Relaxed structures from a DFT study of these cases:
- bulk polar (Pca21) HfO2; stress-free
- bulk rock-salt TaN; stress-free
- a shorted capacitor of polar (Pca21) HfO2 (001) between Ta-ended TaN(111) electrodes; 8 cation planes thick, rock-salt TaN strained to fit the film, abrupt single-domain model

They can include metastable forms, forms that only their symmetry keeps from distorting, and reference structures, such as a clean host or a free molecule. Many lattices were held, and may come from another functional. Learned potentials proposed many of the starting structures, and made any amorphous part.

A periodic stack of film and electrode (48 Hf, 30 N, 96 O and 40 Ta atoms), relaxed in r2SCAN+rVV10 with its third lattice vector free:
214
Lattice="5.2214 0 0 0 15.0354 0 -1.8153 -5.4232 31.0757" pbc="T T T"
Hf 5.026 14.856 -0.001
Hf 2.336 2.445 0.088
O 3.349 10.797 0.635
O 3.317 0.818 0.701
O 0.759 6.507 0.69
O 0.712 11.444 0.689
O 0.659 1.492 0.771
O 3.402 5.91 0.792
O 3.936 3.457 1.037
O 1.383 8.885 1.006
O 3.946 13.42 1.073
O 1.333 13.914 1.075
O 1.327 3.919 1.164
O 4 8.468 1.153
Hf 0.123 7.502 2.445
Hf 2.739 9.836 2.413
Hf 0.115 12.484 2.421
Hf 2.714 -0.202 2.451
Hf 0.089 2.514 2.491
Hf 2.74 4.871 2.47
O 4.461 0.793 3.138
O 1.865 1.526 3.119
O 4.463 10.822 3.139
O 1.876 11.538 3.114
O 4.505 5.815 3.176
O 1.877 6.54 3.158
O 1.168 8.892 3.637
O 1.161 13.885 3.648
O 3.77 3.465 3.658
O 1.168 3.873 3.696
O 3.778 8.471 3.676
O 3.778 13.472 3.656
Hf -0.232 -0.195 4.957
Hf 2.381 2.493 4.967
Hf -0.216 4.84 4.989
Hf 2.391 7.521 4.973
Hf -0.231 9.838 4.959
Hf 2.383 12.508 4.953
O 3.233 0.772 5.615
O 0.619 1.529 5.604
O 3.234 5.8 5.627
O 0.634 6.55 5.64
O 3.237 10.804 5.626
O 0.624 11.554 5.611
O 3.934 3.446 6.19
O 1.327 3.869 6.206
O 3.936 8.463 6.207
O 1.323 8.897 6.197
O 3.932 13.464 6.195
O 1.322 13.894 6.189
Hf 2.732 -0.201 7.473
Hf 0.116 2.491 7.472
Hf 2.728 4.829 7.478
Hf 0.126 7.522 7.487
Hf 2.736 9.84 7.486
Hf 0.122 12.518 7.477
O 4.493 0.767 8.119
O 1.888 1.53 8.103
O 4.501 5.791 8.114
O 1.885 6.551 8.135
O 4.501 10.795 8.123
O 1.888 11.564 8.118
O 1.189 -1.138 8.721
O 3.796 3.448 8.702
O 1.184 3.87 8.706
O 3.802 8.459 8.73
O 1.191 8.894 8.733
O 3.798 13.463 8.725
Hf -0.229 -0.205 9.993
Hf 2.391 2.485 9.968
Hf -0.217 4.833 9.972
Hf 2.386 7.524 10.001
Hf -0.231 9.839 10.008
Hf 2.379 12.519 10.002
O 3.233 0.765 10.636
O 0.613 1.538 10.591
O 3.23 5.785 10.608
O 0.627 6.551 10.646
O 3.212 10.778 10.613
O 0.604 11.577 10.614
O 3.933 3.451 11.202
O 1.324 3.868 11.205
O 3.924 -1.577 11.251
O 1.311 -1.13 11.253
O 3.924 8.451 11.257
O 1.315 8.893 11.259
Hf 2.751 -0.218 12.52
Hf 0.111 2.487 12.452
Hf 2.724 4.826 12.462
Hf 0.14 7.532 12.52
Hf 2.738 9.846 12.525
Hf 0.128 12.51 12.523
O -0.698 0.758 13.122
O 1.889 1.536 13.082
O -0.714 5.777 13.094
O -0.678 10.736 13.065
O 1.93 11.614 13.071
O 1.905 6.546 13.154
O 3.794 3.451 13.708
O 1.186 3.854 13.706
O 3.823 -1.595 13.778
O 1.21 -1.117 13.786
O 3.82 8.434 13.784
O 1.21 8.901 13.79
Hf 2.386 2.434 14.929
Hf -0.208 4.854 14.923
Hf 2.342 -2.501 15.03
Hf -0.231 -0.198 15.029
Hf 2.383 7.534 15.046
Hf -0.27 9.838 15.025
O 3.188 0.695 15.5
O 3.16 10.752 15.458
O 0.549 11.62 15.454
O 0.614 6.57 15.576
O 0.632 1.522 15.688
O 3.296 5.811 15.656
O 3.897 3.449 16.2
O 1.325 3.846 16.211
O 3.877 -1.595 16.318
O 1.267 8.94 16.318
O 1.227 -1.096 16.391
O 3.855 8.432 16.363
Hf 0.086 2.647 17.446
Hf 2.729 4.798 17.401
Hf 0.08 -2.565 17.502
Hf 0.217 7.633 17.548
Hf 2.687 9.9 17.501
Hf 2.82 -0.346 17.579
O -0.624 10.571 17.804
O 1.995 11.786 17.811
O 3.968 1.23 17.916
O 1.826 6.478 17.887
O 1.231 1.325 18.704
O 1.014 4.197 18.719
Ta 1.919 -3.079 19.91
Ta -0.782 4.395 19.947
Ta -0.617 10.34 19.873
Ta -0.81 1.264 19.964
Ta 1.761 5.932 19.986
Ta -0.737 -1.6 20.12
Ta 1.853 2.848 20.087
Ta 1.838 8.84 20.132
Ta 1.814 -0.101 20.216
Ta -0.788 7.366 20.182
N 3.578 2.866 21.338
N 3.625 -3.126 21.363
N 3.535 5.784 21.382
N 3.644 8.935 21.414
N 1.026 -1.658 21.546
N 3.575 -0.083 21.482
N 0.907 1.443 21.534
N 0.984 4.354 21.463
N 0.959 7.3 21.549
N 1.01 10.411 21.468
Ta 2.013 -3.196 22.831
Ta -0.914 10.415 22.808
Ta -0.86 -1.565 22.906
Ta -0.884 1.495 22.905
Ta 1.92 2.875 22.923
Ta -0.879 4.3 22.852
Ta 1.956 5.817 22.901
Ta -0.897 7.267 22.891
Ta 1.989 8.864 22.89
Ta 1.93 -0.109 22.957
N 0.166 -3.14 23.938
N 0.123 8.86 23.939
N 0.149 0.017 24.158
N 0.138 5.768 24.156
N 2.565 -1.693 24.3
N 0.067 2.879 24.336
N 2.57 7.365 24.336
N 2.588 10.359 24.327
N 2.681 1.386 24.381
N 2.691 4.371 24.387
Ta 3.673 -3.154 25.414
Ta 0.721 -1.667 25.411
Ta 3.645 -0.227 25.414
Ta 3.675 8.861 25.439
Ta 0.724 10.381 25.377
Ta 3.671 5.977 25.515
Ta 0.724 7.415 25.479
Ta 1.002 1.493 25.711
Ta 3.421 2.877 25.727
Ta 0.964 4.293 25.698
N 1.751 -3.155 26.75
N 1.792 -0.223 26.806
N 1.744 5.979 26.841
N 1.75 8.904 26.8
N -0.927 -4.657 26.878
N -0.888 -1.664 26.924
N -0.832 1.259 26.873
N -0.831 4.443 26.866
N -0.956 7.465 26.974
Ta 2.553 -4.633 28.122
Ta -0.051 -3.173 28.131
Ta 2.601 -1.691 28.125
Ta 0.087 2.875 28.099
Ta 2.606 4.337 28.069
Ta 0.042 -0.171 28.232
Ta 2.672 1.331 28.193
Ta -0.055 5.976 28.23
Ta -0.028 8.927 28.189
Ta 2.547 7.403 28.251
O 1.664 -3.131 29.423
O -0.906 -4.655 29.464
O 1.761 -0.318 29.483
N 1.837 2.955 29.485
O 1.754 8.943 29.529
O -0.828 -1.777 29.598
O -0.986 7.68 29.606
Hf 3.187 4.402 30.93
Hf 3.243 -0.465 31.012
Hf 0.688 2.079 31.022
Hf 0.548 6.947 30.982
